Relaxed structures: amorphous SiO2/HfO2 with an oxide layer of 50% Ac and 50% Nb

Each slab has the added oxide between SiO2 below and HfO2 above. Learned potentials melted, quenched and relaxed it. DFT then relaxed only its middle, for up to 12 steps.

A slab (Ac4Hf24Nb4O112Si24), relaxed in r2SCAN:
168
Lattice="10.5 0 0 0 10.5 0 0 0 30" pbc="T T F"
O 1.223 1.496 5.418
O 0.797 4.043 5.41
O 8.543 4.627 5.386
O 10.306 6.548 5.408
O 5.775 4.204 5.647
O 3.434 2.932 5.702
O 0.224 9.252 5.746
Si 10.056 5 5.891
Si 1.808 2.898 6.026
Si 1.114 0.074 6.199
Si 7.151 4.893 6.21
O 6.842 6.506 6.242
O 2.092 7.518 6.239
Si 0.482 7.724 6.29
O 2.669 10.062 6.252
O 4.549 8.046 6.548
Si 4.738 3.371 6.604
Si 3.081 8.616 6.886
Si 5.918 7.465 7.179
O 5.706 2.26 7.375
O 10.038 4.964 7.522
O 0.391 0.531 7.567
O 1.788 3.089 7.664
O 7.397 4.171 7.657
O 6.677 8.809 7.661
O 8.363 1.619 7.752
O 4.088 4.281 7.801
O 0.072 7.45 7.866
Si 7.131 2.637 8.142
Si 9.507 0.617 8.374
Si 2.647 4.184 8.536
O 1.87 5.605 8.526
Si 0.286 5.98 8.546
O 5.611 6.534 8.472
O 2.691 8.867 8.451
O 8.942 9.605 8.479
Si 7.537 9.067 9.007
O 7.771 7.523 9.578
O 6.762 2.586 9.709
O 9.798 1.16 9.929
Si 6.446 6.616 9.87
O 10.167 5.803 9.996
Si 2.722 9.005 10.029
O 2.885 3.898 10.091
O 6.747 9.811 10.207
O 6.651 5.157 10.45
O 1.835 10.294 10.418
O 8.836 3.69 10.584
O 4.19 9.392 10.569
O 2.03 7.707 10.735
Si 7.227 3.705 10.771
O 5.672 7.424 11.06
Si 10.06 4.718 11.198
Si 5.643 9.089 11.215
Si 10.003 1.856 11.374
O 0.414 3.265 11.401
Si 2.142 0.544 11.804
O 3.045 1.831 11.765
O 1.204 5.459 11.948
Hf 2.535 3.725 12.044
Si 1.367 7.077 12.066
O 0.596 0.948 12.304
O 6.748 3.316 12.262
O 8.761 1.732 12.444
O 9.122 5.346 12.36
O 10.378 7.636 12.466
O 5.899 9.351 12.752
O 2.77 10.082 12.942
Si 9.277 6.683 13.239
O 3.863 4.445 13.329
O 2.315 7.529 13.315
Si 7.678 2.593 13.378
O 7.923 7.492 13.442
O 1.629 3.098 13.9
Ac 5.483 7.223 14.034
Si 2.242 9 14.06
O 6.847 1.482 14.233
Ac 8.424 9.836 14.24
O 8.284 3.675 14.386
O 0.818 9.678 14.422
Hf 1.028 1.26 14.684
O 9.813 6.207 14.718
O 9.635 1.415 15.134
Hf 3.231 3.772 15.101
O 3.248 8.871 15.296
O 2.852 1.604 15.601
O 6.83 5.478 15.592
O 6.587 9.143 15.67
Nb 8.8 4.981 15.761
O 2.789 5.527 15.818
O 5.003 3.427 15.991
Hf 6.051 1.815 16.076
O 5.08 7.171 16.372
O 9.249 8.966 16.406
O 9.984 3.8 16.617
O 4.968 0.359 16.81
O 0.859 0.669 16.763
Hf 2.862 10.438 16.986
O 7.675 1.875 17.13
Hf 9.677 1.84 17.246
Hf 3.045 6.967 17.188
Nb 6.227 5.842 17.432
O 8.438 5.822 17.391
O 1.566 8.635 17.374
Nb 5.79 9.037 17.385
Nb 10.286 9.096 17.849
O 4.01 8.786 17.917
O 4.392 5.841 18.314
O 6.66 7.467 18.369
O 6.579 4.379 18.517
O 1.888 6.064 18.53
O 9.646 0.222 18.683
O 2.922 0.682 18.716
O 6.584 9.978 18.875
O 10.212 2.693 19.057
O 9.7 7.846 19.086
Ac 10.173 5.177 19.293
O 2.734 3.343 19.769
Hf 3.066 5.201 20.028
O 5.247 2.464 20.103
Hf 6.476 0.91 20.362
Hf 3.169 1.53 20.422
Hf 9.849 1.32 20.454
O 7.908 2.463 20.454
Hf 6.552 4.026 20.464
Ac 7.666 7.948 20.567
O 8.077 5.429 20.835
O 1.226 0.709 20.896
O 4.729 0.145 20.994
O 4.91 5.186 20.953
O 1.327 5.354 20.992
O 8.29 10.447 20.987
O 3.011 1.491 22.592
O 6.516 1.491 22.592
O 10.005 1.495 22.597
O 3.02 6.746 22.598
O 6.515 6.744 22.601
O 10.014 6.747 22.606
O 3.015 4.218 22.783
O 6.514 4.217 22.792
O 10.012 4.221 22.795
O 3.011 9.466 22.791
O 6.514 9.463 22.793
O 10.01 9.466 22.798
Hf 1.261 0.083 23.081
Hf 4.763 0.08 23.075
Hf 8.261 0.084 23.081
Hf 1.265 5.337 23.082
Hf 4.765 5.335 23.08
Hf 8.262 5.336 23.087
Hf 3.013 2.748 24.174
Hf 6.511 2.744 24.178
Hf 10.011 2.748 24.182
Hf 3.013 7.997 24.184
Hf 6.512 7.996 24.188
Hf 10.012 7.999 24.191
O 1.26 1.456 24.548
O 4.763 1.452 24.544
O 8.258 1.453 24.555
O 1.266 3.897 24.604
O 4.76 3.894 24.604
O 8.26 3.895 24.612
O 1.271 6.705 24.556
O 4.764 6.702 24.557
O 8.261 6.704 24.563
O 1.262 9.148 24.612
O 4.762 9.146 24.608
O 8.26 9.147 24.616

A slab (Ac4Hf24Nb4O112Si24), relaxed in r2SCAN:
168
Lattice="10.5 0 0 0 10.5 0 0 0 30" pbc="T T F"
O 4.267 8.167 5.31
O 4.216 2.88 5.438
O 5.078 5.465 5.364
O 3.462 0.288 5.553
O 1.594 2.156 5.832
O 9.48 2.924 5.75
O 6.843 3.628 5.803
O 1.657 8.867 5.949
Si 5.203 6.975 5.989
Si 3.172 1.799 6.109
Si 5.261 3.991 6.064
O 6.788 7.422 6.092
Si 3.259 9.254 6.06
O 10.28 0.239 6.185
O 8.656 5.58 6.273
O 9.494 8.159 6.321
Si 0.085 1.847 6.381
Si 8.335 3.964 6.377
Si 0.212 9.227 6.673
Si 8.275 7.118 6.753
O 4.516 6.729 7.429
O 3.715 9.208 7.631
O 3.427 1.845 7.72
O 4.916 3.97 7.676
O 0.013 2.103 7.983
O 8.313 3.641 7.958
O 0.502 9.185 8.291
O 8.092 7.309 8.373
Si 3.869 7.798 8.428
Si 4.4 2.756 8.649
Si 9.313 2.744 8.851
O 2.362 7.375 8.856
O 5.733 1.923 9.044
O 8.349 1.583 9.502
Si 1.021 8.188 9.485
O 4.871 8.027 9.709
O 3.518 3.276 9.855
O 10.103 3.644 9.908
Si 8.517 7.318 9.903
O 10.151 7.401 9.944
Si 6.933 2.068 10.151
O 8.074 5.935 10.542
O 7.464 8.38 10.583
O 7.281 3.553 10.672
O 1.433 8.891 10.906
Si 5.875 8.165 10.986
Si 3.175 3.717 11.335
O 6.532 1.277 11.492
Si 10.483 3.51 11.465
Si 7.995 4.713 11.548
O 1.551 3.734 11.617
O 3.676 5.114 11.864
O 5.486 9.465 11.88
O 5.662 6.916 11.98
O 10.005 2.091 12.067
O 9.497 4.56 12.178
Si 0.932 9.513 12.332
O 9.883 9.961 12.369
O 1.946 0.296 12.543
O 3.724 2.723 12.512
Si 6.056 0.253 12.642
O 7.079 4.906 12.828
Si 6.147 6.12 13.297
Nb 9.178 1.04 13.395
O 7.378 0.151 13.617
O 1.959 6.129 13.634
O 4.897 0.709 13.717
O 1.189 8.611 13.703
Nb 2.944 1.26 13.795
Hf 3.149 4.618 13.814
O 5.034 5.339 14.222
O 6.922 7.115 14.275
O 2.162 2.896 14.444
O 8.446 2.639 14.521
O 10.409 0.752 14.6
Si 1.894 7.393 14.556
O 3.293 8.029 15.202
O 2.619 0.554 15.415
Si 8.56 3.779 15.688
O 7.242 4.769 15.749
O 9.907 4.672 15.824
O 3.276 4.836 15.877
O 1.065 7.085 15.902
O 9.123 7.818 15.955
Ac 6.215 0.723 16.086
Hf 7.373 7.144 16.181
Hf 5.231 4.569 16.288
O 6.079 8.743 16.303
Ac 0.294 9.547 16.336
O 4.787 2.683 16.407
O 8.557 0.281 16.671
Nb 4.248 8.266 16.841
Ac 2.168 2.876 16.981
O 8.452 2.896 17.129
O 5.25 6.545 17.072
Nb 10.268 6.189 17.174
O 4.17 10.051 17.301
O 0.303 1.41 17.358
Si 9.206 1.486 17.509
O 8.455 6.037 17.735
O 0.047 7.862 18.233
O 3.01 7.693 18.308
O 5.71 4.484 18.381
O 0.623 5.091 18.389
O 6.073 1.191 18.73
O 3.234 4.596 18.828
O 3.449 1.516 18.904
O 9.006 1.225 19.091
Hf 4.588 6.226 19.092
O 5.224 8.32 19.067
O 8.009 8.558 19.084
Hf 4.6 10.352 19.319
Hf 4.681 2.994 19.435
Ac 7.916 4.686 19.864
Hf 9.751 8.289 20.029
O 0.791 9.756 20.135
O 0.931 2.953 20.18
Hf 2.24 8.194 20.342
Hf 7.342 1.177 20.427
Hf 1.878 4.725 20.38
O 6.077 6.255 20.357
Hf 6.768 8.155 20.509
Hf 0.026 1.27 20.611
O 6.292 2.898 20.599
O 0.808 6.8 20.552
O 3.38 6.488 20.789
O 3.431 9.77 20.841
O 6.102 10.104 20.76
O 8.601 6.835 20.921
O 8.917 2.631 21
O 3.48 3.401 20.965
O 8.902 10.151 21.003
O 2.158 1.276 22.556
O 7.407 1.273 22.557
O 2.158 4.774 22.558
O 7.405 4.775 22.558
O 2.157 8.275 22.555
O 7.408 8.271 22.556
O 4.685 1.275 22.757
O 9.937 1.271 22.756
O 4.685 4.777 22.756
O 9.935 4.769 22.757
O 4.686 8.275 22.755
O 9.936 8.272 22.754
Hf 3.575 3.026 23.041
Hf 8.824 3.02 23.042
Hf 3.574 6.526 23.041
Hf 8.825 6.521 23.041
Hf 3.575 10.024 23.041
Hf 8.826 10.023 23.041
Hf 0.913 1.27 24.144
Hf 6.16 1.273 24.143
Hf 0.911 4.769 24.144
Hf 6.16 4.775 24.145
Hf 0.91 8.271 24.142
Hf 6.163 8.273 24.143
O 2.209 3.022 24.514
O 7.455 3.022 24.513
O 2.209 6.524 24.515
O 7.459 6.526 24.515
O 2.209 10.022 24.514
O 7.457 10.026 24.513
O 5.015 3.027 24.569
O 10.267 3.02 24.569
O 5.018 6.527 24.568
O 10.268 6.521 24.566
O 5.017 10.023 24.568
O 10.267 10.021 24.568

A slab (Ac4Hf24Nb4O112Si24), relaxed in r2SCAN:
168
Lattice="10.5 0 0 0 10.5 0 0 0 30" pbc="T T F"
O 6.141 0.869 5.411
O 4.824 8.987 5.531
O 6.362 3.542 5.637
O 5.346 5.989 5.589
O 8.602 1.873 5.697
O 3.577 0.885 6.031
Si 7.016 2.098 6.037
Si 4.957 0.007 6.139
O 0.947 1.643 6.171
O 10.083 3.88 6.16
O 9.335 6.486 6.221
Si 5.143 7.518 6.199
O 1.465 5.712 6.265
Si 9.977 2.309 6.506
Si 5.979 4.816 6.567
Si 10.425 5.354 6.717
O 6.708 7.78 6.679
O 1.809 9.721 6.823
Si 2.174 0.802 6.851
Si 7.979 6.825 7.097
O 3.753 7.246 7.062
O 7.331 5.355 7.286
Si 2.366 6.455 7.416
O 6.782 2.084 7.65
O 5.356 10.391 7.736
O 5.014 4.557 7.847
O 1.222 7.476 7.961
O 9.706 1.882 8.053
Si 1.21 9.049 8.171
O 10.347 5.186 8.332
O 2.41 1.189 8.448
O 8.545 7.534 8.417
O 10.334 9.829 8.446
Si 6.513 0.741 8.507
O 2.702 5.34 8.543
O 7.905 10.429 8.526
Si 9.359 0.531 8.887
Si 4.13 4.897 9.164
O 2.05 9.427 9.529
O 4.808 6.26 9.764
Si 2.398 0.478 9.919
Si 10.319 5.012 9.931
Si 8.529 7.362 9.988
O 6.086 0.814 10.073
O 10.24 3.463 10.315
O 3.934 3.836 10.337
O 5.04 8.845 10.275
O 9.368 0.964 10.425
O 8.94 5.809 10.36
O 7.078 7.33 10.609
Si 5.46 7.359 10.711
O 9.358 8.565 10.695
O 3.696 0.456 10.846
O 1.362 1.363 10.812
Si 10.419 2.039 11.031
O 0.842 5.736 10.964
Si 5.173 10.308 10.998
Si 4.454 3.812 11.932
O 6.036 4.046 11.89
O 5.383 7.029 12.281
Si 9.804 8.747 12.258
O 0.85 9.233 12.432
O 5.67 10.056 12.537
O 9.986 2.163 12.575
O 4.018 2.452 12.626
Si 0.451 6.037 12.551
O 9.727 7.197 12.748
O 3.694 5.013 12.771
Ac 7.609 5.404 12.752
O 1.752 6.891 13.006
O 3.418 9.041 13.013
O 8.977 9.771 13.195
O 10.19 4.842 13.27
Si 1.978 8.449 13.333
Hf 5.315 8.358 13.778
Nb 9.893 0.872 13.969
Ac 3.555 0.923 14.163
Si 3.404 5.396 14.328
O 1.113 0.779 14.408
O 7.037 7.384 14.563
O 3.946 6.958 14.676
O 1.928 5.074 14.823
O 1.814 8.724 14.96
O 7.74 4.757 15.091
O 9.173 1.765 15.324
O 4.378 4.441 15.253
O 4.809 9.258 15.53
Ac 0.057 4.118 15.772
O 5.042 1.912 15.991
Nb 7.476 6.259 16.083
O 2.332 2.671 16.169
Nb 3.132 8.237 16.244
Nb 3.949 3.263 16.669
O 5.83 6.082 16.839
O 9.269 6.12 16.764
O 2.395 6.737 16.921
O 3.072 9.696 17.461
Ac 5.937 0.423 17.769
O 4.045 4.464 18.259
O 7.953 9.761 18.34
O 3.85 1.865 18.414
O 0.574 4.654 18.35
O 0.516 1.928 18.537
O 7.758 1.917 18.509
O 7.55 4.669 18.533
O 7.525 7.156 18.54
O 0.469 9.93 18.567
O 4.093 7.109 18.715
Hf 2.136 0.631 18.785
O 0.535 7.133 18.764
Hf 5.842 5.886 18.894
Hf 9.305 5.896 18.879
Hf 2.237 5.953 18.873
Hf 9.32 0.614 19
O 5.673 9.552 19.754
Hf 7.518 3.219 20.039
Hf 7.565 8.568 20.016
Hf 4.098 3.126 20.093
Hf 0.571 3.307 20.054
Hf 0.531 8.57 20.125
O 2.445 9.667 20.142
O 2.35 4.389 20.216
Hf 4.09 8.442 20.192
O 5.71 4.402 20.256
O 9.351 4.401 20.274
O 2.28 1.835 20.513
O 5.784 1.926 20.515
O 9.235 7.183 20.523
O 9.283 9.71 20.484
O 9.325 1.908 20.584
O 2.293 7.14 20.577
O 5.867 7.147 20.586
O 0.554 3.046 22.221
O 4.048 3.049 22.219
O 7.555 3.046 22.218
O 0.553 8.295 22.216
O 4.048 8.298 22.216
O 7.555 8.296 22.213
O 0.557 0.519 22.411
O 4.056 0.523 22.41
O 7.557 0.521 22.412
O 0.558 5.768 22.412
O 4.055 5.772 22.411
O 7.557 5.77 22.406
Hf 2.305 1.64 22.704
Hf 5.807 1.638 22.702
Hf 9.308 1.637 22.703
Hf 2.306 6.889 22.702
Hf 5.808 6.888 22.697
Hf 9.308 6.887 22.699
Hf 0.557 4.302 23.805
Hf 4.056 4.305 23.802
Hf 7.558 4.304 23.799
Hf 0.556 9.551 23.801
Hf 4.055 9.554 23.8
Hf 7.557 9.55 23.799
O 2.307 0.204 24.23
O 5.806 0.202 24.229
O 9.307 0.201 24.23
O 2.305 3.013 24.175
O 5.805 3.013 24.17
O 9.307 3.01 24.174
O 2.308 5.455 24.232
O 5.809 5.454 24.226
O 9.305 5.453 24.228
O 2.304 8.262 24.172
O 5.806 8.262 24.165
O 9.305 8.259 24.168

A slab (Ac4Hf24Nb4O112Si24), relaxed in r2SCAN:
168
Lattice="10.5 0 0 0 10.5 0 0 0 30" pbc="T T F"
O 1.266 4.502 5.27
O 9.204 5.132 5.447
O 0.423 7.21 5.378
O 2.024 1.841 5.595
O 6.231 4.824 5.635
O 7.524 7.031 5.704
O 1.295 9.807 5.663
Si 0.225 5.643 5.835
O 9.134 9.117 5.818
O 6.347 9.361 5.785
O 3.734 3.728 5.979
Si 7.704 5.474 6.041
Si 2.143 3.384 6.099
Si 0.193 8.676 6.103
O 3.873 10.435 6.187
Si 2.305 0.413 6.329
Si 7.675 8.526 6.265
Si 4.957 4.532 6.663
Si 5.14 9.681 6.86
O 4.251 5.845 7.302
O 0.579 5.734 7.428
O 1.551 3.405 7.641
O 7.866 5.01 7.59
O 4.654 8.32 7.599
O 0.396 8.59 7.695
O 2.048 0.667 7.912
O 5.615 3.677 7.88
O 7.579 8.41 7.891
O 5.914 10.472 8.062
O 7.849 2.363 8.329
Si 7.139 3.821 8.409
Si 4.088 7.032 8.389
O 10.154 1.047 8.452
Si 1.022 4.642 8.553
O 2.556 7.418 8.739
Si 7.001 9.549 8.885
Si 1.189 8.236 9.043
Si 1.06 0.626 9.136
Si 8.806 1.434 9.256
O 10.325 4.035 9.443
O 8.193 10.47 9.423
O 2.276 4.826 9.595
O 4.814 6.633 9.756
O 1.296 9.664 9.833
O 7.049 4.357 9.915
O 0.153 7.31 9.928
O 1.303 1.773 10.242
O 6.234 9.211 10.29
Si 0.231 2.952 10.615
O 9.3 2.142 10.687
Si 2.637 4.227 11.086
O 3.536 2.869 11.248
Si 7.391 5.064 11.309
O 8.817 5.83 11.267
Si 9.833 7.117 11.326
O 6.878 1.148 11.401
Si 4.66 6.528 11.391
Si 5.997 10.232 11.535
O 4.468 0.327 11.639
O 1.126 3.818 11.686
O 3.542 5.368 11.767
O 6.173 6 11.831
O 8.849 8.351 11.768
O 4.223 7.871 12.092
O 7.52 3.779 12.317
Si 3.963 1.758 12.359
Si 6.902 2.308 12.533
O 0.475 6.99 12.452
O 6.403 9.518 12.936
O 5.349 2.388 13.069
O 2.95 1.297 13.477
Nb 8.153 8.729 13.523
Ac 3.227 9.27 13.715
O 7.676 1.768 13.866
O 9.171 10.059 14.022
Nb 0.741 6.904 14.371
O 0.269 5.011 14.494
O 2.49 6.511 14.458
O 8.878 7.268 14.452
O 1.033 8.78 14.711
Nb 6.575 1.869 15.394
O 6.352 3.728 15.448
O 5.208 0.641 15.727
O 7.242 9.144 15.709
Ac 2.253 4.344 15.833
O 4.396 8.582 15.764
Ac 8.882 4.932 15.862
Ac 9.885 9.593 16.403
O 0.265 6.714 16.522
Nb 5.694 9.397 16.646
O 7.754 1.598 16.727
O 3.989 5.851 16.863
O 6.987 6 16.91
O 0.364 1.107 17.038
O 0.236 3.711 17.02
O 3.957 2.98 17.131
Hf 5.484 4.597 17.082
Si 0.311 2.384 17.953
O 5.662 8.193 18.236
O 2.586 0.011 18.372
O 5.617 0.343 18.418
O 6.276 3.161 18.375
O 2.057 7.918 18.411
O 9.084 7.915 18.36
O 9.046 5.395 18.549
O 8.76 10.446 18.542
Hf 3.752 1.525 18.611
O 2.074 5.365 18.551
Hf 0.362 6.688 18.563
Hf 3.687 6.741 18.744
Hf 7.404 6.766 18.784
Hf 7.544 1.482 18.938
O 1.648 2.559 18.945
O 5.533 5.6 18.926
O 9.47 2.54 18.961
Hf 2.08 9.406 19.98
O 3.984 2.971 20.064
Hf 2.233 4.145 20.136
Hf 9.177 9.274 20.098
Hf 5.571 9.427 20.088
Hf 5.725 4.028 20.197
Hf 9.014 4.167 20.154
O 0.334 8.028 20.158
O 3.905 8.228 20.171
O 7.291 8.217 20.245
O 7.427 2.884 20.511
O 0.358 5.084 20.498
O 7.424 5.466 20.539
O 0.367 0.045 20.567
O 3.912 0.28 20.554
O 7.25 0.264 20.583
O 3.724 5.497 20.561
O 2.108 4.279 22.226
O 5.611 4.271 22.229
O 9.107 4.274 22.226
O 2.103 9.525 22.225
O 5.609 9.521 22.231
O 9.099 9.524 22.229
O 2.108 1.549 22.427
O 5.608 1.546 22.434
O 9.106 1.55 22.429
O 2.106 6.801 22.411
O 5.605 6.795 22.419
O 9.103 6.799 22.415
Hf 0.355 0.435 22.715
Hf 3.856 0.435 22.721
Hf 7.357 0.432 22.722
Hf 0.354 5.684 22.703
Hf 3.853 5.682 22.709
Hf 7.355 5.68 22.709
Hf 2.108 3.021 23.811
Hf 5.609 3.017 23.816
Hf 9.11 3.02 23.813
Hf 2.104 8.265 23.805
Hf 5.606 8.263 23.809
Hf 9.104 8.264 23.808
O 0.359 1.869 24.242
O 3.857 1.869 24.248
O 7.359 1.867 24.25
O 0.357 4.31 24.177
O 3.855 4.308 24.181
O 7.36 4.308 24.184
O 0.356 7.114 24.231
O 3.852 7.113 24.235
O 7.354 7.111 24.236
O 0.351 9.554 24.18
O 3.85 9.553 24.183
O 7.353 9.552 24.189

A slab (Ac4Hf24Nb4O112Si24), relaxed in r2SCAN:
168
Lattice="10.5 0 0 0 10.5 0 0 0 30" pbc="T T F"
O 4.432 2.27 5.25
O 1.666 3.479 5.367
O 6.175 0.134 5.536
O 9.395 3.806 5.595
O 7.003 2.709 5.668
O 8.606 9.774 5.919
Si 5.783 1.675 5.977
Si 3.135 2.977 5.983
O 7.207 5.324 6.21
O 6.801 7.912 6.192
O 0.163 8.031 6.242
Si 0.353 3.848 6.319
Si 7.929 3.869 6.321
Si 7.053 9.508 6.362
O 0.58 0.2 6.476
O 3.737 4.37 6.548
O 2.503 6.864 6.695
Si 10.016 9.482 6.659
O 0.433 5.36 6.935
O 2.725 1.775 6.989
Si 6.63 6.561 7.097
Si 0.928 6.899 7.148
Si 3.577 5.791 7.294
O 5.041 6.431 7.386
Si 1.262 1.297 7.478
O 0.365 2.667 7.465
O 5.627 1.62 7.612
O 8.175 3.65 7.907
O 6.676 9.743 7.935
O 9.646 9.429 8.227
O 7.392 6.573 8.542
Si 6.426 0.661 8.669
O 2.892 5.455 8.726
O 0.65 7.372 8.704
O 1.536 0.612 8.907
O 7.923 1.244 8.932
Si 8.102 2.832 9.288
Si 10.209 8.485 9.418
O 5.569 0.405 10.017
O 9.405 3.401 10.095
Si 7.612 6.985 10.066
O 9.022 7.799 10.225
Si 1.615 0.032 10.377
O 6.877 3.043 10.363
Si 2.939 5.229 10.359
O 0.54 9.365 10.499
O 2.289 3.735 10.625
O 3.113 9.995 10.612
O 6.468 7.825 10.734
O 7.918 5.588 10.851
Si 4.414 0.322 11.128
O 2.026 6.376 11.053
Si 9.047 4.522 11.25
O 4.317 5.26 11.243
O 1.323 1.292 11.419
O 3.884 1.823 11.491
Si 2.43 2.509 11.664
O 10.354 5.242 11.742
Si 6.992 2.83 12.011
Si 0.98 6.254 12.28
O 8.421 3.601 12.43
O 7.256 1.35 12.522
O 4.852 10.08 12.499
O 5.84 3.717 12.68
Si 5.038 5.121 12.727
O 0.427 7.663 12.737
O 9.178 9.589 12.727
Ac 6.985 8.607 12.857
O 2.122 2.984 13.185
O 5.787 6.398 13.321
Ac 9.616 1.378 13.44
O 1.577 5.543 13.578
Si 10.176 8.739 13.678
O 3.965 4.772 13.975
Si 2.416 4.303 14.138
Nb 4.105 9.68 14.331
O 3.166 8.176 14.401
O 0.629 9.78 14.424
O 9.081 7.891 14.631
O 9.671 3.248 14.941
O 5.679 8.972 15.012
O 3.352 0.419 15.404
O 8.786 0.269 15.486
O 2.014 4.076 15.662
Ac 4.804 6.697 15.874
O 10.092 5.728 16.171
Nb 0.136 3.748 16.352
Nb 8.924 7.084 16.392
O 7.23 6.38 16.513
Ac 1.519 10.042 16.782
O 0.605 2.012 16.989
Nb 8.231 0.02 17.171
O 3.392 7.977 17.226
O 10.2 8.226 17.349
O 7.129 1.441 17.536
O 7.577 8.753 17.461
O 9.67 3.882 17.979
O 9.622 0.22 18.434
O 5.226 6.407 18.862
O 1.919 1.089 19.017
O 1.825 3.653 19.029
O 5.067 3.68 18.975
O 8.754 6.66 19.012
O 1.721 8.974 19.037
O 5.024 1.15 19.136
Hf 0.104 2.403 19.068
O 1.681 6.443 19.1
O 5.21 8.891 19.111
Hf 6.856 7.712 19.167
Hf 3.459 7.79 19.215
Hf 6.691 2.4 19.288
Hf 0.108 7.721 19.317
Hf 3.444 2.51 19.523
O 8.655 2.072 19.686
O 7.326 9.366 20.279
O 7.088 4.139 20.391
Hf 5.192 5.157 20.491
Hf 8.817 0.226 20.586
O 10.374 4.024 20.569
Hf 1.708 5.063 20.558
Hf 8.782 5.228 20.569
O 10.305 9.258 20.624
Hf 1.719 10.335 20.603
Hf 5.212 10.292 20.575
O 3.449 9.23 20.805
O 3.483 3.975 20.926
O 0.148 1.281 21.004
O 6.803 1.251 21.034
O 3.528 6.489 20.953
O 10.466 6.523 21.049
O 6.907 6.612 20.975
O 3.433 1.245 21.106
O 1.722 0.121 22.686
O 5.224 0.125 22.686
O 8.73 0.12 22.686
O 1.721 5.37 22.687
O 5.22 5.373 22.685
O 8.73 5.372 22.686
O 1.722 2.649 22.882
O 8.719 2.649 22.884
O 5.218 2.652 22.879
O 1.718 7.899 22.885
O 5.218 7.9 22.882
O 8.716 7.898 22.884
Hf 3.469 1.537 23.169
Hf 6.968 1.539 23.17
Hf 10.47 1.536 23.169
Hf 3.467 6.788 23.171
Hf 6.966 6.787 23.172
Hf 10.467 6.786 23.172
Hf 1.721 4.122 24.271
Hf 5.219 4.123 24.269
Hf 8.722 4.122 24.27
Hf 1.719 9.373 24.271
Hf 5.219 9.374 24.271
Hf 8.719 9.372 24.271
O 3.469 0.168 24.642
O 6.971 0.168 24.64
O 10.471 0.166 24.644
O 3.469 5.418 24.644
O 6.97 5.417 24.641
O 10.472 5.417 24.646
O 3.471 2.977 24.695
O 6.967 2.978 24.695
O 10.471 2.976 24.693
O 3.47 8.228 24.697
O 6.965 8.226 24.699
O 10.466 8.226 24.696
